Relaxed surfaces of Co5Al4P2 (P-3m1)

Miller indices refer to the conventional cell with roughly a = 4.0 Å, c = 9.4 Å. A slab's termination, or an adsorbate's site, needn't be the most stable one. Unless it was free, the lattice is the bulk crystal's, which may come from another functional.

A (0001) slab (8 Al, 10 Co and 4 P atoms), relaxed in RPBE:
22
Lattice="4.0431 0 0 -2.0216 3.5014 0 0 0 31.5201" pbc="T T F"
P 0 2.334 7.015
Co 2.022 1.167 7.627
Al 0 0 8.407
Co 0 2.334 9.26
Al 2.022 1.167 10.126
Co 0 0 10.98
Al 0 2.334 11.768
Co 2.022 1.167 12.701
Al 0 0 13.474
Co 0 2.334 14.371
P 2.022 1.167 14.907
P 0 2.334 16.613
Co 2.022 1.167 17.149
Al 0 0 18.046
Co 0 2.334 18.819
Al 2.022 1.167 19.752
Co 0 0 20.54
Al 0 2.334 21.394
Co 2.022 1.167 22.26
Al 0 0 23.113
Co 0 2.334 23.894
P 2.022 1.167 24.505

A (0001) slab with CO2H added as an adsorbate (24 Al, 1 C, 30 Co, 1 H, 2 O and 12 P atoms, net moment 1.1 μB), relaxed in RPBE with the first 33 atoms held:
70
Lattice="0 7.0029 0 -6.0647 3.5014 0 0 0 31.5201" pbc="T T F"
P -4.043 2.334 5.766
P 0 2.334 5.766
P -2.022 5.836 5.766
Co -2.022 1.167 6.379
Co -4.043 4.669 6.379
Co 0 4.669 6.379
Al 0 0 7.157
Al -2.022 3.501 7.157
Al -4.043 7.003 7.157
Co -4.043 2.334 8.01
Co 0 2.334 8.01
Co -2.022 5.836 8.01
Al -2.022 1.167 8.877
Al -4.043 4.669 8.877
Al 0 4.669 8.877
Co 0 0 9.731
Co -2.022 3.501 9.731
Co -4.043 7.003 9.731
Al -4.043 2.334 10.518
Al 0 2.334 10.518
Al -2.022 5.836 10.518
Co -2.022 1.167 11.451
Co -4.043 4.669 11.451
Co 0 4.669 11.451
Al 0 0 12.224
Al -2.022 3.501 12.224
Al -4.043 7.003 12.224
Co -4.043 2.334 13.121
Co 0 2.334 13.121
Co -2.022 5.836 13.121
P -2.022 1.167 13.657
P -4.043 4.669 13.657
P 0 4.669 13.657
P -4.044 2.337 15.365
P 0 2.334 15.364
P -2.025 5.836 15.365
Co -2.023 1.169 15.898
Co -4.044 4.669 15.898
Co -0.002 4.67 15.898
Al -2.022 3.502 16.802
Al -4.044 7.005 16.799
Al -0.002 7.003 16.799
Co -4.044 2.338 17.575
Co -6.063 5.835 17.574
Co -2.025 5.835 17.575
Al -2.022 1.169 18.497
Al -4.044 4.669 18.503
Al -0.001 4.669 18.497
Co 0 0 19.297
Co -2.023 3.503 19.303
Co -4.043 7.004 19.297
Al -4.045 2.337 20.138
Al -6.063 5.835 20.135
Al -2.024 5.836 20.138
Co -2.022 1.17 20.995
Co -4.043 4.669 21.007
Co -0.002 4.668 20.995
Al -2.012 3.496 21.881
Al -4.045 7.018 21.865
Al -0.015 6.997 21.864
Co -4.05 2.349 22.603
Co -6.048 5.825 22.605
Co -2.036 5.835 22.602
P -2.019 1.173 23.246
P -0.004 4.663 23.247
P -4.052 4.67 23.299
H -5.551 5.632 25.216
C -3.931 4.626 25.277
O -3.025 4.072 25.838
O -4.938 5.264 25.894

A (0001) slab with CO2H added as an adsorbate (24 Al, 1 C, 30 Co, 1 H, 2 O and 12 P atoms, net moment 0.7 μB), relaxed in RPBE with the first 33 atoms held:
70
Lattice="0 7.0029 0 -6.0647 3.5014 0 0 0 31.5201" pbc="T T F"
P -4.043 2.334 5.766
P 0 2.334 5.766
P -2.022 5.836 5.766
Co -2.022 1.167 6.379
Co -4.043 4.669 6.379
Co 0 4.669 6.379
Al 0 0 7.157
Al -2.022 3.501 7.157
Al -4.043 7.003 7.157
Co -4.043 2.334 8.01
Co 0 2.334 8.01
Co -2.022 5.836 8.01
Al -2.022 1.167 8.877
Al -4.043 4.669 8.877
Al 0 4.669 8.877
Co 0 0 9.731
Co -2.022 3.501 9.731
Co -4.043 7.003 9.731
Al -4.043 2.334 10.518
Al 0 2.334 10.518
Al -2.022 5.836 10.518
Co -2.022 1.167 11.451
Co -4.043 4.669 11.451
Co 0 4.669 11.451
Al 0 0 12.224
Al -2.022 3.501 12.224
Al -4.043 7.003 12.224
Co -4.043 2.334 13.121
Co 0 2.334 13.121
Co -2.022 5.836 13.121
P -2.022 1.167 13.657
P -4.043 4.669 13.657
P 0 4.669 13.657
P -4.043 2.335 15.363
P 0.001 2.335 15.361
P -2.021 5.836 15.363
Co -2.018 1.169 15.899
Co -4.042 4.67 15.899
Co -6.063 8.171 15.899
Al 0 0 16.802
Al -2.021 3.502 16.802
Al -4.042 7.003 16.798
Co -4.044 2.334 17.573
Co -6.064 5.836 17.566
Co -2.022 5.835 17.573
Al -4.043 4.666 18.501
Al -0.002 4.67 18.501
Al -2.024 8.168 18.496
Co -0.004 0.007 19.299
Co -2.017 3.495 19.299
Co -4.053 6.997 19.293
Al -6.063 5.837 20.136
Al -2.024 5.832 20.14
Al -4.048 9.337 20.14
Co -2.022 1.167 21.001
Co -4.046 4.667 21.016
Co -0.003 4.666 21.016
Al -0.007 0.047 21.871
Al -1.984 3.472 21.871
Al -4.067 6.989 21.86
Co -2.023 5.83 22.634
Co -4.049 9.339 22.634
Co -5.996 5.876 23.03
P -2.099 8.125 23.242
P -3.978 4.611 23.257
P -0.017 4.754 23.257
C -5.874 5.946 25.021
O -4.76 6.589 25.508
O -0.638 1.966 25.77
H -4.833 6.547 26.486

A (0001) slab with CO2H added as an adsorbate (24 Al, 1 C, 30 Co, 1 H, 2 O and 12 P atoms, net moment 0.4 μB), relaxed in RPBE with the first 33 atoms held:
70
Lattice="0 7.0029 0 -6.0647 3.5014 0 0 0 31.5201" pbc="T T F"
P -4.043 2.334 5.766
P 0 2.334 5.766
P -2.022 5.836 5.766
Co -2.022 1.167 6.379
Co -4.043 4.669 6.379
Co 0 4.669 6.379
Al 0 0 7.157
Al -2.022 3.501 7.157
Al -4.043 7.003 7.157
Co -4.043 2.334 8.01
Co 0 2.334 8.01
Co -2.022 5.836 8.01
Al -2.022 1.167 8.877
Al -4.043 4.669 8.877
Al 0 4.669 8.877
Co 0 0 9.731
Co -2.022 3.501 9.731
Co -4.043 7.003 9.731
Al -4.043 2.334 10.518
Al 0 2.334 10.518
Al -2.022 5.836 10.518
Co -2.022 1.167 11.451
Co -4.043 4.669 11.451
Co 0 4.669 11.451
Al 0 0 12.224
Al -2.022 3.501 12.224
Al -4.043 7.003 12.224
Co -4.043 2.334 13.121
Co 0 2.334 13.121
Co -2.022 5.836 13.121
P -2.022 1.167 13.657
P -4.043 4.669 13.657
P 0 4.669 13.657
P -0.016 2.333 15.364
P -2.036 5.832 15.364
P -4.065 9.33 15.364
Co -4.062 4.668 15.896
Co -0.012 4.667 15.897
Co -2.036 8.162 15.896
Al -2.036 3.499 16.779
Al -4.055 7.001 16.812
Al -0.012 7.002 16.812
Co -0.015 2.34 17.573
Co -2.028 5.828 17.573
Co -4.055 9.335 17.57
Al -4.059 4.673 18.498
Al -0.004 4.672 18.523
Al -2.03 8.163 18.498
Co -2.03 3.502 19.252
Co -4.051 7.01 19.315
Co -0.003 7.002 19.316
Al -0.007 2.345 20.137
Al -2.021 5.833 20.137
Al -4.059 9.334 20.145
Co -4.059 4.675 21.015
Co -2.029 8.162 21.015
Co -6.046 8.187 21.151
Al -2.068 3.48 21.696
Al -6.039 3.49 21.876
Al -4.045 7.04 21.875
Co -0.053 2.348 22.645
Co -2.042 5.791 22.645
Co -3.906 2.42 22.779
P -4.072 4.779 23.243
P -1.945 8.099 23.243
P -0.437 4.422 23.332
C -4.488 9.087 24.528
O -5.599 8.447 24.804
H -3.065 2.906 25.433
O -3.885 2.433 25.67
